Relaxed structures from a DFT study of Mg on W's site in W (Im-3m)

They can include metastable forms and reference structures, such as a clean host or a free molecule. Learned potentials proposed many of the starting structures, and made any amorphous part.

A periodic cell (MgW215), relaxed in r2SCAN:
216
Lattice="-9.507 9.507 9.507 9.507 -9.507 9.507 9.507 9.507 -9.507" pbc="T T T"
W 7.899 7.899 -7.899
W 6.339 6.339 -6.339
W 9.507 6.334 -6.334
W 6.334 9.507 -6.334
W 4.753 4.753 -4.753
W 7.923 4.755 -4.755
W 11.091 4.755 -4.755
W 4.755 7.923 -4.755
W 4.755 11.091 -4.755
W 7.923 7.923 -4.746
W 3.168 3.168 -3.168
W 6.335 3.168 -3.168
W 9.507 3.169 -3.169
W 12.679 3.168 -3.168
W 3.168 6.335 -3.168
W 6.338 6.338 -3.172
W 9.507 6.338 -3.168
W 3.169 9.507 -3.169
W 6.338 9.507 -3.168
W 3.168 12.679 -3.168
W 1.608 1.608 -1.608
W 4.761 1.584 -1.584
W 7.924 1.584 -1.584
W 11.09 1.584 -1.584
W 14.253 1.584 -1.584
W 1.584 4.761 -1.584
W 4.752 4.752 -1.584
W 7.922 4.753 -1.585
W 11.092 4.753 -1.585
W 1.584 7.924 -1.584
W 4.753 7.922 -1.585
W 7.923 7.923 -1.583
W 1.584 11.09 -1.584
W 4.753 11.092 -1.585
W 1.584 14.253 -1.584
Mg 0 0 0
W 3.137 0 0
W 6.332 0 0
W 9.507 0 0
W 12.682 0 0
W 15.877 0 0
W 0 3.137 0
W 3.173 3.173 0
W 6.339 3.168 0
W 9.507 3.169 0
W 12.675 3.168 0
W 0 6.332 0
W 3.168 6.339 0
W 6.338 6.338 0
W 9.507 6.338 0
W 0 9.507 0
W 3.169 9.507 0
W 6.338 9.507 0
W 0 12.682 0
W 3.168 12.675 0
W 0 15.877 0
W 1.608 -1.608 1.608
W 4.761 -1.584 1.584
W 7.924 -1.584 1.584
W 11.09 -1.584 1.584
W 14.253 -1.584 1.584
W -1.608 1.608 1.608
W 1.608 1.608 1.608
W 4.761 1.584 1.584
W 7.924 1.584 1.584
W 11.09 1.584 1.584
W 14.253 1.584 1.584
W -1.584 4.761 1.584
W 1.584 4.761 1.584
W 4.752 4.752 1.584
W 7.922 4.753 1.585
W 11.092 4.753 1.585
W -1.584 7.924 1.584
W 1.584 7.924 1.584
W 4.753 7.922 1.585
W 7.923 7.923 1.583
W -1.584 11.09 1.584
W 1.584 11.09 1.584
W 4.753 11.092 1.585
W -1.584 14.253 1.584
W 1.584 14.253 1.584
W 0 0 3.137
W 3.168 -3.168 3.168
W 6.335 -3.168 3.168
W 9.507 -3.169 3.169
W 12.679 -3.168 3.168
W 3.173 0 3.173
W 6.339 0 3.168
W 9.507 0 3.169
W 12.675 0 3.168
W -3.168 3.168 3.168
W 0 3.173 3.173
W 3.168 3.168 3.168
W 6.335 3.168 3.168
W 9.507 3.169 3.169
W 12.679 3.168 3.168
W -3.168 6.335 3.168
W 0 6.339 3.168
W 3.168 6.335 3.168
W 6.338 6.338 3.172
W 9.507 6.338 3.168
W -3.169 9.507 3.169
W 0 9.507 3.169
W 3.169 9.507 3.169
W 6.338 9.507 3.168
W -3.168 12.679 3.168
W 0 12.675 3.168
W 3.168 12.679 3.168
W 7.923 7.923 4.746
W 4.753 -4.753 4.753
W 7.923 -4.755 4.755
W 11.091 -4.755 4.755
W 1.584 -1.584 4.761
W 4.752 -1.584 4.752
W 7.922 -1.585 4.753
W 11.092 -1.585 4.753
W -1.584 1.584 4.761
W 1.584 1.584 4.761
W 4.752 1.584 4.752
W 7.922 1.585 4.753
W 11.092 1.585 4.753
W -4.753 4.753 4.753
W -1.584 4.752 4.752
W 1.584 4.752 4.752
W 4.753 4.753 4.753
W 7.923 4.755 4.755
W 11.091 4.755 4.755
W -4.755 7.923 4.755
W -1.585 7.922 4.753
W 1.585 7.922 4.753
W 4.755 7.923 4.755
W -4.755 11.091 4.755
W -1.585 11.092 4.753
W 1.585 11.092 4.753
W 4.755 11.091 4.755
W 6.339 -6.339 6.339
W 9.507 -6.334 6.334
W 3.168 -3.168 6.335
W 6.338 -3.172 6.338
W 9.507 -3.168 6.338
W 0 0 6.332
W 3.168 0 6.339
W 6.338 0 6.338
W 9.507 0 6.338
W -3.168 3.168 6.335
W 0 3.168 6.339
W 3.168 3.168 6.335
W 6.338 3.172 6.338
W 9.507 3.168 6.338
W -6.339 6.339 6.339
W -3.172 6.338 6.338
W 0 6.338 6.338
W 3.172 6.338 6.338
W 6.339 6.339 6.339
W 9.507 6.334 6.334
W -6.334 9.507 6.334
W -3.168 9.507 6.338
W 0 9.507 6.338
W 3.168 9.507 6.338
W 6.334 9.507 6.334
W 7.899 -7.899 7.899
W 4.755 -4.755 7.923
W 7.923 -4.746 7.923
W 1.584 -1.584 7.924
W 4.753 -1.585 7.922
W 7.923 -1.583 7.923
W -1.584 1.584 7.924
W 1.584 1.584 7.924
W 4.753 1.585 7.922
W 7.923 1.583 7.923
W 7.923 4.746 7.923
W -4.755 4.755 7.923
W -1.585 4.753 7.922
W 1.585 4.753 7.922
W 4.755 4.755 7.923
W -7.899 7.899 7.899
W -4.746 7.923 7.923
W -1.583 7.923 7.923
W 1.583 7.923 7.923
W 4.746 7.923 7.923
W 7.899 7.899 7.899
W 6.334 -6.334 9.507
W 3.169 -3.169 9.507
W 6.338 -3.168 9.507
W 0 0 9.507
W 3.169 0 9.507
W 6.338 0 9.507
W -3.169 3.169 9.507
W 0 3.169 9.507
W 3.169 3.169 9.507
W 6.338 3.168 9.507
W -6.334 6.334 9.507
W -3.168 6.338 9.507
W 0 6.338 9.507
W 3.168 6.338 9.507
W 6.334 6.334 9.507
W 4.755 -4.755 11.091
W 1.584 -1.584 11.09
W 4.753 -1.585 11.092
W -1.584 1.584 11.09
W 1.584 1.584 11.09
W 4.753 1.585 11.092
W -4.755 4.755 11.091
W -1.585 4.753 11.092
W 1.585 4.753 11.092
W 4.755 4.755 11.091
W 3.168 -3.168 12.679
W 0 0 12.682
W 3.168 0 12.675
W -3.168 3.168 12.679
W 0 3.168 12.675
W 3.168 3.168 12.679
W 1.584 -1.584 14.253
W -1.584 1.584 14.253
W 1.584 1.584 14.253
W 0 0 15.877
